Relaxed structures from a DFT study of cyclo[CCHCHCHCH] adsorbed on Si-terminated C54-TiSi2(111)

They can include metastable forms and reference structures, such as a clean host or a free molecule. Learned potentials proposed many of the starting structures, and made any amorphous part.

A slab (C5H4Si48Ti24), relaxed in rev-vdW-DF2 with the first 30 atoms held:
81
Lattice="11.8869 0 0 -3.2621 11.4608 0 0 0 22.5" pbc="T T F"
Si 0.07 2.651 6
Si 6.014 2.651 6
Si 2.945 6.471 6
Si 8.889 6.471 6
Si -0.123 10.292 6
Si 5.82 10.292 6
Si 3.042 1.896 6.934
Si 8.986 1.896 6.934
Si -0.026 5.716 6.934
Si 5.917 5.716 6.934
Si 2.849 9.536 6.934
Si 8.792 9.536 6.934
Ti 5.072 0.384 7.256
Ti 11.016 0.384 7.256
Ti 2.004 4.204 7.256
Ti 7.947 4.204 7.256
Ti -1.065 8.024 7.256
Ti 4.879 8.024 7.256
Ti -0.968 3.448 8.19
Ti 4.975 3.448 8.19
Ti 1.907 7.269 8.19
Ti 7.85 7.269 8.19
Ti -1.162 11.089 8.19
Ti 4.782 11.089 8.19
Si 1.062 1.936 8.512
Si 7.005 1.936 8.512
Si 3.937 5.757 8.512
Si 9.88 5.757 8.512
Si 0.868 9.577 8.512
Si 6.812 9.577 8.512
Si 9.922 1.228 9.438
Si 3.809 8.849 9.449
Si 3.999 1.209 9.454
Si 0.927 5.017 9.459
Si 6.866 5.029 9.456
Si -2.135 8.858 9.454
Si 2.922 3.452 9.731
Si 8.872 3.468 9.723
Si -0.142 7.268 9.734
Si 5.791 7.276 9.72
Si 2.734 11.085 9.719
Si 8.63 11.105 9.718
Si -0.058 2.678 10.544
Si 5.882 2.706 10.53
Si 8.781 6.509 10.541
Si -0.192 10.354 10.54
Si 2.81 6.506 10.551
Si 5.719 10.375 10.632
Ti 2.005 1.18 11.127
Ti 7.909 1.204 11.063
Ti -1.074 4.994 11.118
Ti 4.861 4.995 11.127
Ti 1.824 8.822 11.131
Ti 7.745 8.807 11.104
Ti 4.97 0.426 11.897
Ti 1.865 4.245 11.902
Ti 7.821 4.252 11.885
Ti 4.738 8.041 11.902
Ti -1.188 8.067 11.902
Ti 10.851 0.397 12.019
Si -2.266 10.362 12.097
Si 6.711 6.53 12.213
Si 3.741 10.395 12.226
Si 3.821 2.73 12.262
Si 9.768 2.742 12.263
Si 0.766 6.553 12.259
Si 0.201 2.608 12.915
Si 6.157 2.612 12.883
Si 3.099 6.393 12.917
Si 9.039 6.415 12.906
Si 0.032 10.229 12.909
Si 6.095 9.818 13.048
C 6.727 11.224 14.073
H 8.182 1.032 14.479
H 8.836 10.579 14.55
C 8.074 11.357 14.568
C 9.237 0.84 14.669
C 11.366 1.013 15.452
C 10.076 1.568 15.523
H 0.348 1.329 16.028
H 9.79 2.451 16.092

A slab (C5H4Si48Ti24), relaxed in rev-vdW-DF2 with the first 30 atoms held:
81
Lattice="11.8869 0 0 -3.2621 11.4608 0 0 0 22.5" pbc="T T F"
Si 0.07 2.651 6
Si 6.014 2.651 6
Si 2.945 6.471 6
Si 8.889 6.471 6
Si -0.123 10.292 6
Si 5.82 10.292 6
Si 3.042 1.896 6.934
Si 8.986 1.896 6.934
Si -0.026 5.716 6.934
Si 5.917 5.716 6.934
Si 2.849 9.536 6.934
Si 8.792 9.536 6.934
Ti 5.072 0.384 7.256
Ti 11.016 0.384 7.256
Ti 2.004 4.204 7.256
Ti 7.947 4.204 7.256
Ti -1.065 8.024 7.256
Ti 4.879 8.024 7.256
Ti -0.968 3.448 8.19
Ti 4.975 3.448 8.19
Ti 1.907 7.269 8.19
Ti 7.85 7.269 8.19
Ti -1.162 11.089 8.19
Ti 4.782 11.089 8.19
Si 1.062 1.936 8.512
Si 7.005 1.936 8.512
Si 3.937 5.757 8.512
Si 9.88 5.757 8.512
Si 0.868 9.577 8.512
Si 6.812 9.577 8.512
Si 0.923 5.039 9.438
Si 6.896 5.047 9.429
Si 3.757 8.869 9.421
Si 3.982 1.21 9.455
Si 9.934 1.204 9.452
Si -2.138 8.849 9.457
Si 8.86 3.44 9.724
Si 2.912 3.453 9.703
Si -0.137 7.271 9.723
Si 2.716 11.118 9.723
Si 8.678 11.094 9.725
Si 5.758 7.304 9.784
Si -0.093 2.667 10.547
Si 5.905 2.669 10.539
Si 8.793 6.536 10.527
Si -0.257 10.357 10.537
Si 5.727 10.382 10.487
Si 2.909 6.563 10.814
Ti 4.908 4.96 11.022
Ti 1.98 1.185 11.124
Ti 7.925 1.17 11.124
Ti -1.086 4.992 11.109
Ti 1.751 8.826 11.082
Ti 7.737 8.823 11.155
Ti 1.754 4.164 11.835
Ti 4.931 0.452 11.903
Ti 10.888 0.451 11.88
Ti 7.821 4.259 11.88
Ti -1.172 8.069 11.895
Si 6.693 6.551 12.118
Si 3.811 2.767 12.248
Si 0.85 6.532 12.158
Si 3.614 10.381 12.164
Si 9.745 2.733 12.258
Si -2.319 10.376 12.254
Ti 4.692 8.008 12.615
Si 5.97 10.284 12.816
Si 0.179 2.553 12.931
Si 6.143 2.648 12.916
Si 9.016 6.42 12.89
Si 0.024 10.239 12.894
Si 3.348 5.345 13.142
C 3.96 6.623 14.306
H 2.15 7.963 14.358
C 3.221 7.841 14.504
C 5.337 6.919 14.597
H 6.138 6.187 14.663
C 5.429 8.289 14.947
C 4.122 8.851 14.888
H 3.864 9.885 15.108
H 6.333 8.802 15.269

A slab (C5H4Si48Ti24), relaxed in rev-vdW-DF2 with the first 30 atoms held:
81
Lattice="11.8869 0 0 -3.2621 11.4608 0 0 0 22.5" pbc="T T F"
Si 0.07 2.651 6
Si 6.014 2.651 6
Si 2.945 6.471 6
Si 8.889 6.471 6
Si -0.123 10.292 6
Si 5.82 10.292 6
Si 3.042 1.896 6.934
Si 8.986 1.896 6.934
Si -0.026 5.716 6.934
Si 5.917 5.716 6.934
Si 2.849 9.536 6.934
Si 8.792 9.536 6.934
Ti 5.072 0.384 7.256
Ti 11.016 0.384 7.256
Ti 2.004 4.204 7.256
Ti 7.947 4.204 7.256
Ti -1.065 8.024 7.256
Ti 4.879 8.024 7.256
Ti -0.968 3.448 8.19
Ti 4.975 3.448 8.19
Ti 1.907 7.269 8.19
Ti 7.85 7.269 8.19
Ti -1.162 11.089 8.19
Ti 4.782 11.089 8.19
Si 1.062 1.936 8.512
Si 7.005 1.936 8.512
Si 3.937 5.757 8.512
Si 9.88 5.757 8.512
Si 0.868 9.577 8.512
Si 6.812 9.577 8.512
Si 3.947 1.216 9.415
Si 9.971 1.213 9.428
Si 6.86 5.022 9.447
Si -2.161 8.834 9.445
Si 3.775 8.857 9.447
Si 0.919 5.034 9.455
Si 8.853 3.427 9.72
Si 2.906 3.483 9.694
Si -0.155 7.256 9.721
Si 5.793 7.278 9.732
Si 8.67 11.087 9.732
Si 2.666 11.126 9.808
Si -0.359 10.266 10.423
Si -0.03 2.701 10.529
Si 2.81 6.531 10.547
Si 8.775 6.528 10.53
Si 5.734 10.302 10.524
Si 6.024 2.741 10.901
Ti 8.001 1.113 11.036
Ti 1.96 1.132 11.127
Ti -1.083 4.988 11.129
Ti 4.849 5.021 11.077
Ti 1.762 8.826 11.101
Ti 7.744 8.813 11.124
Ti 10.854 0.449 11.877
Ti 1.869 4.259 11.886
Ti 7.876 4.38 11.867
Ti -1.202 8.091 11.885
Ti 4.738 8.087 11.898
Si 3.842 2.741 11.989
Si 3.647 10.377 12.11
Si 0.753 6.571 12.241
Si 9.7 2.707 12.304
Si 6.663 6.572 12.265
Si -2.372 10.384 12.317
Ti 5.078 0.569 12.625
Si -0.022 10.288 12.701
Si 0.185 2.607 12.889
Si 3.11 6.396 12.903
Si 9.016 6.5 12.899
Si 5.985 10.2 12.885
Si 7.284 2.508 13.197
C 6.21 1.551 14.344
H 4.534 3.053 14.448
C 4.851 2.011 14.494
C 6.201 0.144 14.64
H 3.816 10.969 14.729
C 4.037 0.908 14.844
C 1.61 11.224 14.949
H 2.961 0.936 15.006
H 1.294 10.229 15.257

A slab (C5H4Si48Ti24), relaxed in rev-vdW-DF2 with the first 30 atoms held:
81
Lattice="11.8869 0 0 -3.2621 11.4608 0 0 0 22.5" pbc="T T F"
Si 0.07 2.651 6
Si 6.014 2.651 6
Si 2.945 6.471 6
Si 8.889 6.471 6
Si -0.123 10.292 6
Si 5.82 10.292 6
Si 3.042 1.896 6.934
Si 8.986 1.896 6.934
Si -0.026 5.716 6.934
Si 5.917 5.716 6.934
Si 2.849 9.536 6.934
Si 8.792 9.536 6.934
Ti 5.072 0.384 7.256
Ti 11.016 0.384 7.256
Ti 2.004 4.204 7.256
Ti 7.947 4.204 7.256
Ti -1.065 8.024 7.256
Ti 4.879 8.024 7.256
Ti -0.968 3.448 8.19
Ti 4.975 3.448 8.19
Ti 1.907 7.269 8.19
Ti 7.85 7.269 8.19
Ti -1.162 11.089 8.19
Ti 4.782 11.089 8.19
Si 1.062 1.936 8.512
Si 7.005 1.936 8.512
Si 3.937 5.757 8.512
Si 9.88 5.757 8.512
Si 0.868 9.577 8.512
Si 6.812 9.577 8.512
Si 3.98 1.219 9.437
Si -2.151 8.842 9.45
Si 9.932 1.202 9.472
Si 0.921 5.034 9.453
Si 6.877 5.022 9.459
Si 3.816 8.856 9.467
Si 8.866 3.449 9.735
Si 2.913 3.463 9.719
Si -0.157 7.278 9.72
Si 5.805 7.269 9.73
Si 2.696 11.093 9.741
Si 8.68 11.095 9.722
Si -0.053 2.704 10.542
Si 5.884 2.68 10.536
Si 2.833 6.514 10.537
Si 8.759 6.516 10.549
Si 5.731 10.332 10.498
Si -0.233 10.368 10.601
Ti 1.991 1.203 11.095
Ti -1.079 5.004 11.127
Ti 4.871 5.002 11.116
Ti 1.803 8.817 11.085
Ti 7.756 8.83 11.147
Ti 7.917 1.143 11.186
Ti 10.92 0.445 11.892
Ti 4.872 0.456 11.921
Ti 1.858 4.271 11.892
Ti 7.813 4.258 11.899
Ti -1.2 8.063 11.901
Ti 4.746 8.09 11.883
Si 3.817 2.768 12.23
Si 0.762 6.56 12.227
Si 9.76 2.733 12.257
Si 6.695 6.566 12.254
Si -2.197 10.427 12.254
Si 3.509 10.312 12.576
Si 5.897 10.309 12.832
Si 0.219 2.609 12.902
Si 6.142 2.634 12.887
Si 3.095 6.431 12.898
Si 9.031 6.42 12.915
Si 0.107 9.97 12.991
C 1.266 10.89 14.123
C 2.625 10.322 14.437
H 2.694 9.237 14.607
C 4.412 0.606 14.873
H 3.551 1.275 14.855
C 3.184 11.198 15.449
C 5.58 0.782 15.683
H 4.158 11.052 15.915
H 5.757 1.626 16.349

A slab (C5H4Si48Ti24), relaxed in rev-vdW-DF2 with the first 30 atoms held:
81
Lattice="11.8869 0 0 -3.2621 11.4608 0 0 0 22.5" pbc="T T F"
Si 0.07 2.651 6
Si 6.014 2.651 6
Si 2.945 6.471 6
Si 8.889 6.471 6
Si -0.123 10.292 6
Si 5.82 10.292 6
Si 3.042 1.896 6.934
Si 8.986 1.896 6.934
Si -0.026 5.716 6.934
Si 5.917 5.716 6.934
Si 2.849 9.536 6.934
Si 8.792 9.536 6.934
Ti 5.072 0.384 7.256
Ti 11.016 0.384 7.256
Ti 2.004 4.204 7.256
Ti 7.947 4.204 7.256
Ti -1.065 8.024 7.256
Ti 4.879 8.024 7.256
Ti -0.968 3.448 8.19
Ti 4.975 3.448 8.19
Ti 1.907 7.269 8.19
Ti 7.85 7.269 8.19
Ti -1.162 11.089 8.19
Ti 4.782 11.089 8.19
Si 1.062 1.936 8.512
Si 7.005 1.936 8.512
Si 3.937 5.757 8.512
Si 9.88 5.757 8.512
Si 0.868 9.577 8.512
Si 6.812 9.577 8.512
Si 3.976 1.226 9.447
Si 0.904 5.011 9.444
Si -2.126 8.853 9.435
Si 3.738 8.864 9.409
Si 9.935 1.221 9.463
Si 6.849 5.04 9.454
Si 2.911 3.448 9.72
Si 8.868 3.458 9.734
Si -0.155 7.267 9.73
Si 2.68 11.137 9.671
Si 8.691 11.088 9.719
Si 5.731 7.313 9.787
Si 2.699 6.441 10.432
Si -0.05 2.703 10.533
Si 5.876 2.695 10.549
Si 8.802 6.504 10.524
Si -0.255 10.339 10.54
Si 5.848 10.35 10.711
Ti 2.001 1.184 11.13
Ti 7.909 1.19 11.145
Ti -1.071 5.005 11.129
Ti 4.829 4.997 11.099
Ti 1.755 8.781 11.115
Ti 7.83 8.791 11.123
Ti 4.907 0.456 11.878
Ti 10.946 0.497 11.856
Ti 1.854 4.266 11.883
Ti 7.826 4.253 11.892
Ti -1.216 8.093 11.882
Si 3.63 10.377 11.897
Si 6.714 6.518 12.092
Si 3.808 2.763 12.257
Si 9.764 2.767 12.26
Si 0.712 6.576 12.321
Si -2.34 10.383 12.314
Ti 4.888 8.176 12.519
Si 3.062 6.447 12.711
Si 0.213 2.628 12.898
Si 6.14 2.637 12.913
Si 9.036 6.408 12.884
Si 0.004 10.253 12.896
Si 5.753 11.168 13.115
H 7.4 8.787 14.16
C 5.356 9.701 14.188
C 6.331 8.666 14.328
C 4.084 9.131 14.535
H 3.136 9.662 14.582
C 5.671 7.47 14.713
H 6.142 6.516 14.942
C 4.284 7.765 14.858
H 3.537 7.091 15.274
